Relaxed crystal structures

TlGaSe2 (I4/mcm), relaxed in HSE06+D3:
{"group": "I4/mcm", "cell": {"a": 7.895, "c": 6.364}, "sites": [["Tl", "4a", 0, 0, 0.25], ["Ga", "4b", 0, 0.5, 0.25], ["Se", "8h", 0.1636, 0.6636, 0]]}

NaGaSe2 (I4/mcm), relaxed in HSE06+D3:
{"group": "I4/mcm", "cell": {"a": 7.377, "c": 6.282}, "sites": [["Na", "4a", 0, 0, 0.25], ["Ga", "4b", 0, 0.5, 0.25], ["Se", "8h", 0.1757, 0.6757, 0]]}

SrSiP2 (I4/mcm), relaxed in HSE06+D3:
{"group": "I4/mcm", "cell": {"a": 7.211, "c": 6.144}, "sites": [["Sr", "4a", 0, 0, 0.25], ["Si", "4b", 0, 0.5, 0.25], ["P", "8h", 0.1641, 0.6641, 0]]}

TlInS2 (I4/mcm), relaxed in HSE06+D3:
{"group": "I4/mcm", "cell": {"a": 7.686, "c": 6.607}, "sites": [["Tl", "4a", 0, 0, 0.25], ["In", "4b", 0, 0.5, 0.25], ["S", "8h", 0.1697, 0.6697, 0]]}

LiGaSe2 (I4/mcm), relaxed in HSE06+D3:
{"group": "I4/mcm", "cell": {"a": 7.127, "c": 6.193}, "sites": [["Li", "4a", 0, 0, 0.25], ["Ga", "4b", 0, 0.5, 0.25], ["Se", "8h", 0.1828, 0.6828, 0]]}

TlSe (I4/mcm), relaxed in HSE06+D3:
{"group": "I4/mcm", "cell": {"a": 7.887, "c": 6.928}, "sites": [["Tl", "4a", 0, 0, 0.25], ["Tl", "4b", 0, 0.5, 0.25], ["Se", "8h", 0.1815, 0.6815, 0]]}

NaTlSe2 (I4/mcm), relaxed in HSE06+D3:
{"group": "I4/mcm", "cell": {"a": 7.505, "c": 6.825}, "sites": [["Na", "4a", 0, 0, 0.25], ["Tl", "4b", 0, 0.5, 0.25], ["Se", "8h", 0.1915, 0.6915, 0]]}
